Relaxed surfaces of Sr4CuLi3As4 (P63/mmc)

Miller indices refer to the conventional cell with roughly a = 8.8 Å, c = 8.2 Å. A slab's termination, or an adsorbate's site, needn't be the most stable one. Unless it was free, the lattice is the bulk crystal's, which may come from another functional.

A (10-11) slab (16 As, 4 Cu, 12 Li and 16 Sr atoms), relaxed in r2SCAN+rVV10 with the first 24 atoms held:
48
Lattice="8.7998 0 0 4.3999 11.2232 0 0 0 24.7655" pbc="T T F"
Li 4.4 1.102 10.505
Cu 8.8 1.086 10.522
As 6.571 6.687 10.534
As 11.029 6.687 10.534
Sr 2.2 3.461 10.988
Sr 6.6 3.461 10.988
Sr 4.4 9.073 10.988
Sr 8.8 9.073 10.988
As 2.171 0.235 11.442
As 6.629 0.235 11.442
Cu 4.4 5.836 11.454
Li 8.8 5.82 11.471
As 4.4 4.133 13.295
As 8.8 4.111 13.319
Li 6.58 9.714 13.327
Li 11.019 9.714 13.327
Sr 4.4 0.874 13.785
Sr 8.8 0.874 13.785
Sr 6.6 6.485 13.785
Sr 11 6.485 13.785
Li 2.18 3.256 14.243
Li 6.62 3.256 14.243
As 8.8 8.837 14.276
As 4.4 8.86 14.252
Li 2.191 3.332 7.58
Li 6.609 3.332 7.58
As 4.4 9.264 7.889
As 8.8 9.284 7.955
Sr 2.16 0.21 8.159
Sr 6.64 0.21 8.159
Sr 4.4 6.136 8.413
Sr 8.8 6.158 8.399
As 4.4 2.892 8.535
Li 6.588 8.413 8.519
Li 11.011 8.413 8.519
As 8.8 2.861 8.653
Cu 8.8 7.126 16.121
As 2.238 1.396 16.243
As 6.562 1.396 16.243
Li 4.4 7.147 16.191
Sr 6.602 9.372 16.449
Sr 10.998 9.372 16.449
Cu 8.8 1.056 16.737
Sr 4.4 4.16 16.657
Sr 8.8 4.132 16.751
As 6.643 6.274 16.869
As 10.957 6.274 16.869
Li 4.4 0.963 17.342

A (10-10) slab (16 As, 4 Cu, 12 Li and 16 Sr atoms), relaxed in r2SCAN+rVV10:
48
Lattice="8.2391 0 0 0 8.7998 0 0 0 30.6417" pbc="T T F"
Sr 3.74 2.214 8.194
Sr 3.74 6.586 8.194
As 1.751 4.4 8.747
Li 0.493 2.031 8.834
Li 7.244 4.4 8.76
Li 0.493 6.769 8.834
As 2.01 0 8.914
Cu 6.402 0 9.483
As 6.304 2.266 10.01
As 6.304 6.534 10.01
Sr 4.093 0 11.532
Sr 4.188 4.4 11.456
Sr 0.373 0 11.6
Sr 0.349 4.4 11.569
Li 6.318 2.18 12.676
Li 6.318 6.62 12.676
As 2.276 2.18 12.892
As 2.276 6.619 12.892
As 6.364 0 13.938
As 6.341 4.4 13.972
Cu 2.264 0 14.172
Li 2.331 4.4 14.185
Sr 0.199 2.216 15.303
Sr 4.318 2.184 15.338
Sr 0.199 6.584 15.303
Sr 4.318 6.616 15.338
Li 6.451 0 16.456
Cu 6.383 4.4 16.47
As 2.222 0 16.669
As 2.244 4.4 16.704
As 6.395 2.22 17.75
As 6.395 6.58 17.75
Li 2.198 2.22 17.966
Li 2.198 6.58 17.966
Sr 4.493 4.4 19.042
Sr 4.468 0 19.073
Sr 8.212 4.4 19.11
Sr 0.068 0 19.186
As 2.185 2.134 20.631
As 2.185 6.666 20.631
Cu 2.283 4.4 21.159
As 6.13 4.4 21.728
Li 4.612 2.369 21.808
Li 4.612 6.431 21.808
Li 3.124 0 21.882
As 5.871 0 21.895
Sr 7.86 2.186 22.447
Sr 7.86 6.614 22.447

A (20-21) slab (24 As, 6 Cu, 18 Li and 24 Sr atoms), relaxed in r2SCAN+rVV10 with the first 28 atoms held:
72
Lattice="8.7998 0 0 4.3999 18.1551 0 0 0 25.7754" pbc="T T F"
Sr 4.4 7.478 11.158
Sr 8.8 7.478 11.158
Sr 6.6 16.556 11.158
Sr 11 16.556 11.158
Cu 4.4 14.153 11.447
Li 8.8 14.162 11.426
Li 2.22 5.071 11.457
Li 6.58 5.071 11.457
As 4.4 4.542 12.6
As 8.8 4.528 12.63
As 6.571 13.627 12.584
As 11.029 13.627 12.584
Sr 2.2 2.14 12.888
Sr 6.6 2.14 12.888
Sr 4.4 11.217 12.888
Sr 8.8 11.217 12.888
As 8.8 17.906 13.146
As 2.229 8.807 13.191
As 6.571 8.807 13.191
As 4.4 17.892 13.176
Cu 4.4 8.281 14.329
Li 8.8 8.272 14.349
Li 6.58 17.364 14.318
Li 11.019 17.364 14.318
Sr 2.2 5.879 14.617
Sr 6.6 5.879 14.617
Sr 4.4 14.956 14.617
Sr 8.8 14.956 14.617
Li 8.944 6.664 7.908
Sr 6.454 9.092 7.94
Li 11.085 15.489 8.014
Li 6.394 15.727 8.011
Sr 4.444 0.075 8.095
Cu 4.411 6.446 8.406
As 6.669 6.157 8.954
As 8.75 15.292 8.951
As 2.212 6.198 9.104
Li 2.215 9.131 9.165
As 4.364 15.131 9.235
Sr 8.811 3.596 9.455
Sr 4.397 3.691 9.518
Sr 6.539 12.817 9.474
As 4.451 10.406 9.644
As 8.691 10.379 9.595
Sr 11.048 12.577 9.591
As 2.305 1.401 9.737
As 6.509 1.438 9.776
Li 8.801 0.52 10.471
Li 6.579 9.927 10.915
Cu 4.399 0.865 10.986
Li 4.404 3.347 14.746
Li 6.597 12.546 14.899
Cu 8.795 3.517 14.969
As 2.222 2.88 15.993
As 6.575 2.915 16.031
As 4.429 11.989 16.083
Sr 10.945 9.881 16.206
Sr 4.415 0.487 16.327
Sr 6.559 9.636 16.325
As 8.664 12.209 16.331
Sr 8.797 0.757 16.358
As 8.828 7.451 16.643
Li 11.046 13.317 16.601
As 4.435 7.131 16.704
As 11.008 16.248 16.671
As 6.661 16.276 16.817
Cu 4.406 16.058 17.336
Sr 4.357 4.22 17.664
Li 6.824 6.704 17.76
Li 2.1 6.952 17.764
Li 8.962 15.409 17.762
Sr 6.295 13.374 17.881

A (11-20) slab (24 As, 6 Cu, 18 Li and 24 Sr atoms), relaxed in r2SCAN+rVV10 with the first 24 atoms held:
72
Lattice="8.2391 0 0 0 15.2417 0 0 0 26.4288" pbc="T T F"
Li 6.179 1.282 12.149
Sr 0 3.81 12.129
Sr 4.12 3.81 12.129
Li 2.06 6.339 12.109
As 6.179 6.334 12.1
As 2.06 8.908 12.1
Li 6.179 8.902 12.109
Sr 0 11.431 12.129
Sr 4.12 11.431 12.129
Li 2.06 13.96 12.149
As 2.06 1.287 12.158
As 6.179 13.955 12.158
Sr 0 0 14.329
Sr 4.12 0 14.329
Cu 2.06 2.54 14.329
As 6.179 2.54 14.329
As 2.06 5.047 14.329
Li 6.179 5.058 14.329
Sr 0 7.621 14.329
Sr 4.12 7.621 14.329
Li 2.06 10.184 14.329
As 6.179 10.195 14.329
As 2.06 12.701 14.329
Cu 6.179 12.701 14.329
Li 0.443 14.88 6.729
Li 3.633 7.319 6.839
Li 6.658 1.131 7.717
As 1.69 1.539 7.71
As 5.865 6.198 7.73
Li 6.078 8.643 7.699
As 6.438 13.884 7.707
As 2.24 9.17 7.761
Sr 3.958 3.783 7.912
Sr 8.174 4.104 7.898
Sr 0.15 11.432 7.941
Sr 4.146 11.596 7.868
Sr 4.029 0.019 9.612
Sr 0.106 7.622 9.747
As 6.113 2.594 9.825
As 6.23 10.142 9.795
As 2.018 5.101 9.94
As 2.135 12.677 9.95
Li 1.905 2.575 9.98
Cu 6.065 5.118 9.97
Sr 4.053 7.611 9.952
Cu 2.155 10.178 9.994
Li 6.227 12.725 9.955
Sr 0.078 15.189 9.986
As 2.099 1.202 16.498
Li 6.221 1.354 16.474
Sr 0.138 3.718 16.494
Li 1.963 6.368 16.55
Li 6.083 8.873 16.549
Sr 4.254 11.527 16.494
Li 2.1 13.887 16.474
As 6.219 14.04 16.5
As 6.1 6.328 16.591
As 1.98 8.915 16.592
Sr 3.92 3.758 16.739
Sr 8.043 11.487 16.739
Cu 6.272 4.707 18.286
Cu 2.153 10.535 18.289
Sr 4.181 0.046 18.563
Sr 0.061 15.197 18.564
Sr 4.012 7.551 18.718
Sr 8.132 7.692 18.719
As 5.968 9.966 18.747
As 6.373 2.433 18.805
As 1.848 5.278 18.752
As 2.254 12.81 18.808
Li 0.163 3.773 19.778
Li 4.285 11.471 19.777

A (11-22) slab (32 As, 8 Cu, 24 Li and 32 Sr atoms), relaxed in r2SCAN+rVV10 with the first 48 atoms held:
96
Lattice="12.0548 0 0 0 15.2417 0 0 0 25.945" pbc="T T F"
As 1.011 2.54 10.707
Li 7.039 2.563 10.707
Sr 4.025 3.81 10.707
Sr 10.053 3.81 10.707
Li 1.011 5.058 10.707
As 7.039 5.081 10.707
As 1.011 10.195 10.707
Cu 7.039 10.161 10.707
Sr 4.025 11.431 10.707
Sr 10.053 11.431 10.707
Cu 1.011 12.701 10.707
As 7.039 12.668 10.707
Sr 2.419 0 12.211
Sr 8.447 0 12.211
As 5.412 1.287 12.231
Li 11.475 1.282 12.197
Li 5.447 6.339 12.197
As 11.439 6.334 12.231
Sr 2.419 7.621 12.211
Sr 8.447 7.621 12.211
As 5.454 8.908 12.191
Li 11.446 8.902 12.224
Li 5.419 13.96 12.224
As 11.482 13.955 12.191
Cu 3.827 2.54 13.714
As 9.854 2.574 13.714
Sr 0.813 3.81 13.714
Sr 6.841 3.81 13.714
As 3.827 5.047 13.714
Cu 9.854 5.081 13.714
Li 3.827 10.184 13.714
As 9.854 10.161 13.714
Sr 0.813 11.431 13.714
Sr 6.841 11.431 13.714
As 3.827 12.701 13.714
Li 9.854 12.679 13.714
Sr 5.235 0 15.218
Sr 11.262 0 15.218
As 2.242 1.287 15.198
Li 8.234 1.282 15.231
Li 2.207 6.339 15.231
As 8.27 6.334 15.198
Sr 5.235 7.621 15.218
Sr 11.262 7.621 15.218
As 2.2 8.908 15.238
Li 8.263 8.902 15.205
Li 2.235 13.96 15.205
As 8.227 13.955 15.238
Li 10.03 10.116 7.618
Li 4.003 12.747 7.618
As 4.29 2.648 7.72
Sr 7.159 3.693 7.717
Sr 1.132 3.928 7.717
As 10.317 4.972 7.72
As 4.272 10.349 7.745
As 10.3 12.514 7.745
Sr 7.199 11.227 7.847
Sr 1.171 11.636 7.847
Cu 9.943 2.717 8.024
Cu 3.916 4.903 8.024
Li 2.575 8.935 8.929
Li 8.602 13.927 8.929
Li 2.545 1.296 9.039
Li 8.572 6.325 9.039
As 8.623 1.203 9.211
As 2.596 6.418 9.211
Sr 5.543 7.769 9.173
Sr 11.57 15.094 9.173
Sr 5.539 0.152 9.266
Sr 11.567 7.469 9.266
As 8.625 8.849 9.272
As 2.598 14.014 9.272
Sr 9.739 3.671 16.65
Sr 3.712 3.95 16.65
As 6.652 2.563 16.748
As 0.625 5.058 16.748
As 6.627 10.28 16.721
Sr 9.715 11.311 16.674
Sr 3.687 11.551 16.674
As 0.6 12.582 16.721
Cu 0.645 10.117 16.773
Cu 6.672 12.745 16.773
Li 0.661 2.543 16.999
Li 6.689 5.078 16.999
Sr 8.042 0.065 18.096
As 10.989 1.055 18.127
As 4.962 6.566 18.127
Sr 2.015 7.555 18.096
Sr 8.081 7.859 18.095
As 11.017 8.842 18.095
As 4.99 14.02 18.095
Sr 2.054 15.004 18.095
Li 5.236 1.242 18.286
Li 11.263 6.379 18.286
Li 5.235 8.973 18.332
Li 11.263 13.89 18.332
